Relaxed surfaces of RhPt2Bi4 (C2/m)

Miller indices refer to the conventional cell with roughly a = 13.4 Å, b = 4.2 Å, c = 7.2 Å, beta = 120.9°. A slab's termination, or an adsorbate's site, needn't be the most stable one. Unless it was free, the lattice is the bulk crystal's, which may come from another functional.

A (20-1) slab (8 Bi, 4 Pt and 2 Rh atoms), relaxed in r2SCAN:
14
Lattice="4.1802 0 0 2.0901 6.8043 0 0 0 23.8702" pbc="T T F"
Bi 4.18 2.22 7.178
Bi 2.09 5.366 7.591
Pt 2.09 0.371 7.662
Rh 2.09 2.887 8.927
Bi 2.09 0.446 10.352
Pt 2.09 5.426 10.364
Bi 4.18 3.499 10.655
Bi 2.09 5.211 13.215
Bi 2.09 1.46 13.518
Pt 4.18 3.284 13.506
Rh 4.18 5.823 14.943
Pt 2.09 1.534 16.208
Bi 4.18 3.344 16.279
Bi 2.09 6.49 16.693

A (20-1) slab with H added as an adsorbate (16 Bi, 1 H, 8 Pt and 4 Rh atoms), relaxed in r2SCAN with the first 16 atoms held:
29
Lattice="2.0901 6.8043 0 -8.3605 0 0 0 0 23.8702" pbc="T T F"
Bi -4.18 2.22 5.928
Bi 0 2.22 5.928
Bi -6.27 5.366 6.341
Bi -2.09 5.366 6.341
Pt -6.27 0.371 6.412
Pt -2.09 0.371 6.412
Rh -6.27 2.887 7.677
Rh -2.09 2.887 7.677
Bi -6.27 0.446 9.102
Bi -2.09 0.446 9.102
Pt -6.27 5.426 9.114
Pt -2.09 5.426 9.114
Bi -4.18 3.499 9.405
Bi 0 3.499 9.405
Bi -6.27 5.211 11.965
Bi -2.09 5.211 11.965
Pt -0.012 3.27 12.243
Bi -6.27 1.477 12.298
Bi -2.102 1.453 12.256
Pt -4.175 3.289 12.278
Rh 0.015 5.788 13.686
Rh -4.192 5.878 13.67
Pt -2.093 1.474 14.951
Bi -0.054 3.308 14.988
Bi -4.106 3.356 15.022
Pt -6.252 1.505 15.137
Bi -6.266 6.439 15.468
Bi -2.083 6.432 15.462
H -6.247 2.128 16.593

A (20-1) slab with S added as an adsorbate (16 Bi, 8 Pt, 4 Rh and 1 S atoms), relaxed in r2SCAN with the first 16 atoms held:
29
Lattice="2.0901 6.8043 0 -8.3605 0 0 0 0 23.8702" pbc="T T F"
Bi -4.18 2.22 5.928
Bi 0 2.22 5.928
Bi -6.27 5.366 6.341
Bi -2.09 5.366 6.341
Pt -6.27 0.371 6.412
Pt -2.09 0.371 6.412
Rh -6.27 2.887 7.677
Rh -2.09 2.887 7.677
Bi -6.27 0.446 9.102
Bi -2.09 0.446 9.102
Pt -6.27 5.426 9.114
Pt -2.09 5.426 9.114
Bi -4.18 3.499 9.405
Bi 0 3.499 9.405
Bi -6.27 5.211 11.965
Bi -2.09 5.211 11.965
Bi -6.286 1.465 12.28
Bi -2.082 1.464 12.338
Pt -4.171 3.268 12.253
Pt -0.013 3.297 12.281
Rh -4.153 5.792 13.69
Rh -0.003 5.867 13.708
Pt -6.289 1.431 15.019
Bi 0.108 3.383 15.042
Pt -2.112 1.512 15.096
Bi -4.438 3.435 15.053
Bi -2.096 6.393 15.445
Bi -6.301 6.476 15.505
S -2.324 3.19 16.683

A (20-1) slab with S added as an adsorbate (16 Bi, 8 Pt, 4 Rh and 1 S atoms), relaxed in r2SCAN with the first 16 atoms held:
29
Lattice="2.0901 6.8043 0 -8.3605 0 0 0 0 23.8702" pbc="T T F"
Bi -4.18 2.22 5.928
Bi 0 2.22 5.928
Bi -6.27 5.366 6.341
Bi -2.09 5.366 6.341
Pt -6.27 0.371 6.412
Pt -2.09 0.371 6.412
Rh -6.27 2.887 7.677
Rh -2.09 2.887 7.677
Bi -6.27 0.446 9.102
Bi -2.09 0.446 9.102
Pt -6.27 5.426 9.114
Pt -2.09 5.426 9.114
Bi -4.18 3.499 9.405
Bi 0 3.499 9.405
Bi -6.27 5.211 11.965
Bi -2.09 5.211 11.965
Pt -0.001 3.287 12.229
Pt -4.15 3.277 12.267
Bi -6.275 1.502 12.437
Bi -2.06 1.449 12.467
Rh -4.281 5.851 13.671
Rh 0.098 5.758 13.781
Bi 0.1 3.106 14.981
Bi -4.303 3.443 14.991
Pt -6.06 1.378 15.206
Pt -2.24 1.567 15.196
Bi -2.063 5.835 15.425
Bi -6.316 6.521 15.534
S -4.078 1.16 16.842

A (20-1) slab (16 Bi, 8 Pt and 4 Rh atoms), relaxed in HSE06+D4 with the first 16 atoms held:
28
Lattice="2.0901 6.8043 0 -8.3605 0 0 0 0 23.8702" pbc="T T F"
Bi -4.18 2.22 5.928
Bi 0 2.22 5.928
Bi -6.27 5.366 6.341
Bi -2.09 5.366 6.341
Pt -6.27 0.371 6.412
Pt -2.09 0.371 6.412
Rh -6.27 2.887 7.677
Rh -2.09 2.887 7.677
Bi -6.27 0.446 9.102
Bi -2.09 0.446 9.102
Pt -6.27 5.426 9.114
Pt -2.09 5.426 9.114
Bi -4.18 3.499 9.405
Bi 0 3.499 9.405
Bi -6.27 5.211 11.965
Bi -2.09 5.211 11.965
Bi -6.266 1.481 12.191
Bi -2.086 1.481 12.191
Pt -4.177 3.277 12.185
Pt 0.003 3.277 12.185
Rh -4.183 5.864 13.591
Rh -0.002 5.864 13.591
Pt -6.263 1.607 14.867
Pt -2.082 1.607 14.867
Bi -4.177 3.393 14.917
Bi 0.003 3.393 14.917
Bi -6.27 6.558 15.293
Bi -2.09 6.558 15.293

A (20-1) slab with H added as an adsorbate (16 Bi, 1 H, 8 Pt and 4 Rh atoms), relaxed in HSE06+D4 with the first 16 atoms held:
29
Lattice="2.0901 6.8043 0 -8.3605 0 0 0 0 23.8702" pbc="T T F"
Bi -4.18 2.22 5.928
Bi 0 2.22 5.928
Bi -6.27 5.366 6.341
Bi -2.09 5.366 6.341
Pt -6.27 0.371 6.412
Pt -2.09 0.371 6.412
Rh -6.27 2.887 7.677
Rh -2.09 2.887 7.677
Bi -6.27 0.446 9.102
Bi -2.09 0.446 9.102
Pt -6.27 5.426 9.114
Pt -2.09 5.426 9.114
Bi -4.18 3.499 9.405
Bi 0 3.499 9.405
Bi -6.27 5.211 11.965
Bi -2.09 5.211 11.965
Bi -6.264 1.493 12.176
Bi -2.091 1.464 12.169
Pt -4.167 3.284 12.206
Pt -0.008 3.269 12.183
Rh 0.015 5.819 13.579
Rh -4.193 5.915 13.552
Pt -2.102 1.528 14.839
Bi -4.112 3.404 14.92
Bi -0.068 3.351 14.892
Pt -6.26 1.575 14.987
Bi -6.263 6.501 15.316
Bi -2.105 6.498 15.3
H -6.27 2.204 16.432

A (20-1) slab with S added as an adsorbate (16 Bi, 8 Pt, 4 Rh and 1 S atoms), relaxed in HSE06+D4 with the first 16 atoms held:
29
Lattice="2.0901 6.8043 0 -8.3605 0 0 0 0 23.8702" pbc="T T F"
Bi -4.18 2.22 5.928
Bi 0 2.22 5.928
Bi -6.27 5.366 6.341
Bi -2.09 5.366 6.341
Pt -6.27 0.371 6.412
Pt -2.09 0.371 6.412
Rh -6.27 2.887 7.677
Rh -2.09 2.887 7.677
Bi -6.27 0.446 9.102
Bi -2.09 0.446 9.102
Pt -6.27 5.426 9.114
Pt -2.09 5.426 9.114
Bi -4.18 3.499 9.405
Bi 0 3.499 9.405
Bi -6.27 5.211 11.965
Bi -2.09 5.211 11.965
Bi -6.287 1.501 12.176
Bi -2.079 1.459 12.187
Pt -4.158 3.268 12.205
Pt -0.029 3.295 12.211
Rh -4.166 5.862 13.554
Rh 0.018 5.896 13.603
Pt -6.289 1.495 14.896
Pt -2.143 1.583 14.905
Bi 0.077 3.411 14.933
Bi -4.551 3.568 14.944
Bi -2.097 6.458 15.266
Bi -6.331 6.581 15.37
S -2.464 3.275 16.446
